Relaxed structures from a DFT study of H2 adsorbed on Ni/Si-terminated NiSi(111) precovered with 2.6 Si per nm²

They can include metastable forms and reference structures, such as a clean host or a free molecule. Learned potentials proposed many of the starting structures, and made any amorphous part.

A slab (H2Ni42Si51), relaxed in rev-vdW-DF2 with the first 51 atoms held:
95
Lattice="12.2077 0 0 -3.6401 9.4845 0 0 0 25" pbc="T T F"
Si 10.925 0.632 6
Si 5.643 3.794 6
Si 0.36 6.955 6
Ni 10.224 2.833 6.214
Ni 4.942 5.995 6.214
Ni -0.341 9.156 6.214
Si 5.426 0.475 6.349
Si 0.144 3.637 6.349
Si 7.069 6.798 6.349
Si 1.746 1.488 6.425
Si 8.671 4.65 6.425
Si 3.389 7.811 6.425
Ni 3.874 2.291 6.56
Ni -1.409 5.453 6.56
Ni 5.516 8.614 6.56
Si 8.455 1.331 6.774
Si 3.172 4.492 6.774
Si -2.11 7.654 6.774
Ni 6.365 2.25 7.511
Ni 1.083 5.412 7.511
Ni 8.008 8.573 7.511
Ni -0.119 1.743 7.78
Ni 6.806 4.905 7.78
Ni 1.523 8.066 7.78
Si 9.998 2.662 8.517
Si 4.716 5.824 8.517
Si -0.567 8.985 8.517
Ni 2.372 1.702 8.731
Ni 9.297 4.863 8.731
Ni 4.015 8.025 8.731
Si 6.102 0.357 8.942
Si 4.499 2.505 8.866
Si 0.82 3.518 8.942
Si -0.783 5.667 8.866
Si 7.745 6.68 8.942
Si 6.142 8.828 8.866
Ni 8.229 1.16 9.077
Ni 2.947 4.321 9.077
Ni -2.336 7.483 9.077
Si 0.603 0.2 9.291
Si 7.528 3.361 9.291
Si 2.246 6.522 9.291
Ni 10.721 1.119 10.028
Ni 5.438 4.28 10.028
Ni 0.156 7.441 10.028
Ni 4.236 0.612 10.296
Ni -1.046 3.773 10.296
Ni 5.879 6.934 10.296
Si 2.147 1.531 11.033
Si 9.072 4.692 11.033
Si 3.789 7.854 11.033
Ni 6.742 0.563 11.227
Ni 1.46 3.725 11.227
Ni 8.385 6.887 11.227
Si 8.874 1.351 11.431
Si 5.191 2.381 11.434
Si 3.592 4.511 11.43
Si -0.092 5.543 11.434
Si -1.691 7.675 11.431
Si 6.833 8.704 11.434
Ni 0.388 0.018 11.609
Ni 7.313 3.179 11.609
Ni 2.03 6.341 11.608
Si -0.311 2.229 11.794
Si 6.615 5.391 11.793
Si 1.331 8.552 11.794
Ni 9.785 3.147 12.555
Ni 4.504 6.307 12.552
Ni -0.781 9.471 12.557
Ni 3.335 2.548 12.807
Ni -1.948 5.71 12.807
Ni 4.977 8.871 12.807
Si 6.559 0.322 13.548
Si 1.276 3.484 13.546
Si 8.2 6.645 13.547
Ni 5.728 2.451 13.719
Ni 0.446 5.613 13.717
Ni 7.37 8.774 13.72
Si 9.604 1.175 14.022
Ni -0.428 1.8 13.992
Si 7.887 2.906 13.995
Si 4.32 4.337 14.023
Ni 6.495 4.961 13.991
Si 2.605 6.069 13.991
Si -0.961 7.497 14.024
Ni 1.213 8.123 13.992
Si -2.68 9.225 13.995
Si 4.204 0.848 14.341
Si -1.08 4.01 14.338
Si 5.843 7.171 14.338
Si 2.033 1.665 14.883
Si 8.958 4.83 14.889
Si 3.673 7.991 14.892
H 1.26 5.005 17.055
H 1.624 4.754 17.664

A slab (H2Ni42Si51), relaxed in rev-vdW-DF2 with the first 51 atoms held:
95
Lattice="12.2077 0 0 -3.6401 9.4845 0 0 0 25" pbc="T T F"
Si 10.925 0.632 6
Si 5.643 3.794 6
Si 0.36 6.955 6
Ni 10.224 2.833 6.214
Ni 4.942 5.995 6.214
Ni -0.341 9.156 6.214
Si 5.426 0.475 6.349
Si 0.144 3.637 6.349
Si 7.069 6.798 6.349
Si 1.746 1.488 6.425
Si 8.671 4.65 6.425
Si 3.389 7.811 6.425
Ni 3.874 2.291 6.56
Ni -1.409 5.453 6.56
Ni 5.516 8.614 6.56
Si 8.455 1.331 6.774
Si 3.172 4.492 6.774
Si -2.11 7.654 6.774
Ni 6.365 2.25 7.511
Ni 1.083 5.412 7.511
Ni 8.008 8.573 7.511
Ni -0.119 1.743 7.78
Ni 6.806 4.905 7.78
Ni 1.523 8.066 7.78
Si 9.998 2.662 8.517
Si 4.716 5.824 8.517
Si -0.567 8.985 8.517
Ni 2.372 1.702 8.731
Ni 9.297 4.863 8.731
Ni 4.015 8.025 8.731
Si 6.102 0.357 8.942
Si 4.499 2.505 8.866
Si 0.82 3.518 8.942
Si -0.783 5.667 8.866
Si 7.745 6.68 8.942
Si 6.142 8.828 8.866
Ni 8.229 1.16 9.077
Ni 2.947 4.321 9.077
Ni -2.336 7.483 9.077
Si 0.603 0.2 9.291
Si 7.528 3.361 9.291
Si 2.246 6.522 9.291
Ni 10.721 1.119 10.028
Ni 5.438 4.28 10.028
Ni 0.156 7.441 10.028
Ni 4.236 0.612 10.296
Ni -1.046 3.773 10.296
Ni 5.879 6.934 10.296
Si 2.147 1.531 11.033
Si 9.072 4.692 11.033
Si 3.789 7.854 11.033
Ni 6.742 0.564 11.227
Ni 1.46 3.725 11.227
Ni 8.385 6.887 11.227
Si 8.874 1.35 11.43
Si 5.19 2.381 11.434
Si 3.592 4.513 11.431
Si -0.092 5.543 11.434
Si -1.691 7.674 11.431
Si 6.833 8.704 11.434
Ni 0.388 0.018 11.609
Ni 7.313 3.179 11.607
Ni 2.03 6.341 11.609
Si -0.31 2.229 11.793
Si 6.614 5.391 11.794
Si 1.332 8.553 11.794
Ni 9.786 3.146 12.552
Ni 4.502 6.309 12.556
Ni -0.78 9.47 12.555
Ni 3.334 2.548 12.807
Ni -1.948 5.709 12.807
Ni 4.977 8.871 12.807
Si 6.559 0.323 13.547
Si 1.275 3.483 13.547
Si 8.201 6.645 13.548
Ni 5.728 2.452 13.717
Ni 0.445 5.612 13.72
Ni 7.371 8.774 13.719
Si 9.603 1.175 14.023
Ni -0.43 1.8 13.991
Si 7.888 2.908 13.99
Si 4.321 4.336 14.024
Ni 6.495 4.962 13.992
Si 2.603 6.065 13.995
Si -0.961 7.498 14.023
Ni 1.214 8.123 13.992
Si -2.678 9.229 13.995
Si 4.203 0.849 14.338
Si -1.082 4.01 14.338
Si 5.846 7.172 14.34
Si 2.033 1.669 14.889
Si 8.956 4.83 14.893
Si 3.675 7.989 14.884
H 6.545 1.925 17.054
H 6.935 1.68 17.649

A slab (H2Ni42Si51), relaxed in rev-vdW-DF2 with the first 51 atoms held:
95
Lattice="12.2077 0 0 -3.6401 9.4845 0 0 0 25" pbc="T T F"
Si 10.925 0.632 6
Si 5.643 3.794 6
Si 0.36 6.955 6
Ni 10.224 2.833 6.214
Ni 4.942 5.995 6.214
Ni -0.341 9.156 6.214
Si 5.426 0.475 6.349
Si 0.144 3.637 6.349
Si 7.069 6.798 6.349
Si 1.746 1.488 6.425
Si 8.671 4.65 6.425
Si 3.389 7.811 6.425
Ni 3.874 2.291 6.56
Ni -1.409 5.453 6.56
Ni 5.516 8.614 6.56
Si 8.455 1.331 6.774
Si 3.172 4.492 6.774
Si -2.11 7.654 6.774
Ni 6.365 2.25 7.511
Ni 1.083 5.412 7.511
Ni 8.008 8.573 7.511
Ni -0.119 1.743 7.78
Ni 6.806 4.905 7.78
Ni 1.523 8.066 7.78
Si 9.998 2.662 8.517
Si 4.716 5.824 8.517
Si -0.567 8.985 8.517
Ni 2.372 1.702 8.731
Ni 9.297 4.863 8.731
Ni 4.015 8.025 8.731
Si 6.102 0.357 8.942
Si 4.499 2.505 8.866
Si 0.82 3.518 8.942
Si -0.783 5.667 8.866
Si 7.745 6.68 8.942
Si 6.142 8.828 8.866
Ni 8.229 1.16 9.077
Ni 2.947 4.321 9.077
Ni -2.336 7.483 9.077
Si 0.603 0.2 9.291
Si 7.528 3.361 9.291
Si 2.246 6.522 9.291
Ni 10.721 1.119 10.028
Ni 5.438 4.28 10.028
Ni 0.156 7.441 10.028
Ni 4.236 0.612 10.296
Ni -1.046 3.773 10.296
Ni 5.879 6.934 10.296
Si 2.147 1.531 11.033
Si 9.072 4.692 11.033
Si 3.789 7.854 11.033
Ni 6.742 0.563 11.227
Ni 1.46 3.725 11.227
Ni 8.385 6.887 11.227
Si 8.874 1.351 11.431
Si 5.191 2.381 11.434
Si 3.592 4.511 11.43
Si -0.092 5.543 11.434
Si -1.691 7.674 11.431
Si 6.833 8.704 11.434
Ni 0.388 0.018 11.609
Ni 7.313 3.179 11.609
Ni 2.03 6.341 11.608
Si -0.311 2.229 11.794
Si 6.615 5.391 11.793
Si 1.331 8.552 11.794
Ni 9.785 3.147 12.555
Ni 4.504 6.307 12.552
Ni -0.781 9.47 12.557
Ni 3.335 2.548 12.807
Ni -1.948 5.71 12.807
Ni 4.977 8.871 12.807
Si 6.559 0.322 13.548
Si 1.277 3.484 13.546
Si 8.2 6.644 13.547
Ni 5.729 2.451 13.719
Ni 0.446 5.613 13.717
Ni 7.37 8.774 13.72
Si 9.604 1.175 14.022
Ni -0.428 1.8 13.992
Si 7.887 2.906 13.995
Si 4.321 4.337 14.023
Ni 6.495 4.961 13.991
Si 2.605 6.069 13.991
Si -0.961 7.497 14.024
Ni 1.213 8.123 13.992
Si -2.68 9.225 13.995
Si 4.204 0.848 14.34
Si -1.079 4.01 14.338
Si 5.844 7.17 14.338
Si 2.033 1.665 14.883
Si 8.959 4.83 14.889
Si 3.674 7.991 14.892
H 1.242 5.037 17.064
H 1.608 4.786 17.672

A slab (H2Ni42Si51), relaxed in rev-vdW-DF2 with the first 51 atoms held:
95
Lattice="12.2077 0 0 -3.6401 9.4845 0 0 0 25" pbc="T T F"
Si 10.925 0.632 6
Si 5.643 3.794 6
Si 0.36 6.955 6
Ni 10.224 2.833 6.214
Ni 4.942 5.995 6.214
Ni -0.341 9.156 6.214
Si 5.426 0.475 6.349
Si 0.144 3.637 6.349
Si 7.069 6.798 6.349
Si 1.746 1.488 6.425
Si 8.671 4.65 6.425
Si 3.389 7.811 6.425
Ni 3.874 2.291 6.56
Ni -1.409 5.453 6.56
Ni 5.516 8.614 6.56
Si 8.455 1.331 6.774
Si 3.172 4.492 6.774
Si -2.11 7.654 6.774
Ni 6.365 2.25 7.511
Ni 1.083 5.412 7.511
Ni 8.008 8.573 7.511
Ni -0.119 1.743 7.78
Ni 6.806 4.905 7.78
Ni 1.523 8.066 7.78
Si 9.998 2.662 8.517
Si 4.716 5.824 8.517
Si -0.567 8.985 8.517
Ni 2.372 1.702 8.731
Ni 9.297 4.863 8.731
Ni 4.015 8.025 8.731
Si 6.102 0.357 8.942
Si 4.499 2.505 8.866
Si 0.82 3.518 8.942
Si -0.783 5.667 8.866
Si 7.745 6.68 8.942
Si 6.142 8.828 8.866
Ni 8.229 1.16 9.077
Ni 2.947 4.321 9.077
Ni -2.336 7.483 9.077
Si 0.603 0.2 9.291
Si 7.528 3.361 9.291
Si 2.246 6.522 9.291
Ni 10.721 1.119 10.028
Ni 5.438 4.28 10.028
Ni 0.156 7.441 10.028
Ni 4.236 0.612 10.296
Ni -1.046 3.773 10.296
Ni 5.879 6.934 10.296
Si 2.147 1.531 11.033
Si 9.072 4.692 11.033
Si 3.789 7.854 11.033
Ni 6.742 0.564 11.227
Ni 1.46 3.725 11.227
Ni 8.385 6.887 11.227
Si 8.874 1.35 11.43
Si 5.19 2.381 11.434
Si 3.592 4.513 11.431
Si -0.092 5.543 11.434
Si -1.691 7.674 11.431
Si 6.833 8.704 11.434
Ni 0.388 0.018 11.609
Ni 7.313 3.179 11.608
Ni 2.03 6.341 11.609
Si -0.31 2.229 11.793
Si 6.614 5.391 11.794
Si 1.331 8.553 11.794
Ni 9.786 3.146 12.552
Ni 4.502 6.309 12.557
Ni -0.78 9.47 12.555
Ni 3.334 2.548 12.807
Ni -1.949 5.709 12.807
Ni 4.977 8.871 12.807
Si 6.559 0.323 13.546
Si 1.275 3.483 13.547
Si 8.201 6.645 13.548
Ni 5.728 2.452 13.717
Ni 0.444 5.613 13.72
Ni 7.371 8.774 13.719
Si 9.603 1.176 14.023
Ni -0.431 1.8 13.991
Si 7.888 2.908 13.991
Si 4.321 4.336 14.024
Ni 6.495 4.962 13.992
Si 2.603 6.065 13.995
Si -0.961 7.499 14.022
Ni 1.214 8.123 13.992
Si -2.679 9.229 13.995
Si 4.203 0.849 14.339
Si -1.083 4.01 14.338
Si 5.846 7.172 14.341
Si 2.033 1.669 14.889
Si 8.956 4.83 14.893
Si 3.675 7.989 14.884
H 6.556 1.887 17.058
H 6.944 1.679 17.669

A slab (H2Ni42Si51), relaxed in rev-vdW-DF2 with the first 51 atoms held:
95
Lattice="12.2077 0 0 -3.6401 9.4845 0 0 0 25" pbc="T T F"
Si 10.925 0.632 6
Si 5.643 3.794 6
Si 0.36 6.955 6
Ni 10.224 2.833 6.214
Ni 4.942 5.995 6.214
Ni -0.341 9.156 6.214
Si 5.426 0.475 6.349
Si 0.144 3.637 6.349
Si 7.069 6.798 6.349
Si 1.746 1.488 6.425
Si 8.671 4.65 6.425
Si 3.389 7.811 6.425
Ni 3.874 2.291 6.56
Ni -1.409 5.453 6.56
Ni 5.516 8.614 6.56
Si 8.455 1.331 6.774
Si 3.172 4.492 6.774
Si -2.11 7.654 6.774
Ni 6.365 2.25 7.511
Ni 1.083 5.412 7.511
Ni 8.008 8.573 7.511
Ni -0.119 1.743 7.78
Ni 6.806 4.905 7.78
Ni 1.523 8.066 7.78
Si 9.998 2.662 8.517
Si 4.716 5.824 8.517
Si -0.567 8.985 8.517
Ni 2.372 1.702 8.731
Ni 9.297 4.863 8.731
Ni 4.015 8.025 8.731
Si 6.102 0.357 8.942
Si 4.499 2.505 8.866
Si 0.82 3.518 8.942
Si -0.783 5.667 8.866
Si 7.745 6.68 8.942
Si 6.142 8.828 8.866
Ni 8.229 1.16 9.077
Ni 2.947 4.321 9.077
Ni -2.336 7.483 9.077
Si 0.603 0.2 9.291
Si 7.528 3.361 9.291
Si 2.246 6.522 9.291
Ni 10.721 1.119 10.028
Ni 5.438 4.28 10.028
Ni 0.156 7.441 10.028
Ni 4.236 0.612 10.296
Ni -1.046 3.773 10.296
Ni 5.879 6.934 10.296
Si 2.147 1.531 11.033
Si 9.072 4.692 11.033
Si 3.789 7.854 11.033
Ni 6.742 0.563 11.227
Ni 1.46 3.725 11.227
Ni 8.385 6.887 11.227
Si 8.874 1.351 11.431
Si 5.191 2.381 11.434
Si 3.592 4.511 11.43
Si -0.092 5.543 11.434
Si -1.691 7.675 11.431
Si 6.833 8.704 11.434
Ni 0.388 0.018 11.609
Ni 7.313 3.179 11.609
Ni 2.03 6.341 11.608
Si -0.311 2.229 11.794
Si 6.615 5.391 11.793
Si 1.331 8.552 11.794
Ni 9.785 3.147 12.555
Ni 4.504 6.307 12.552
Ni -0.781 9.471 12.557
Ni 3.335 2.548 12.807
Ni -1.948 5.71 12.807
Ni 4.977 8.871 12.807
Si 6.559 0.322 13.548
Si 1.276 3.484 13.546
Si 8.2 6.645 13.547
Ni 5.729 2.451 13.719
Ni 0.446 5.613 13.717
Ni 7.37 8.774 13.72
Si 9.604 1.175 14.022
Ni -0.428 1.8 13.992
Si 7.887 2.906 13.995
Si 4.32 4.337 14.023
Ni 6.495 4.962 13.991
Si 2.605 6.069 13.991
Si -0.961 7.497 14.024
Ni 1.213 8.123 13.992
Si -2.68 9.225 13.995
Si 4.204 0.848 14.341
Si -1.08 4.01 14.338
Si 5.843 7.171 14.338
Si 2.033 1.665 14.882
Si 8.958 4.83 14.889
Si 3.673 7.991 14.892
H 1.276 5.007 17.056
H 1.669 4.743 17.641
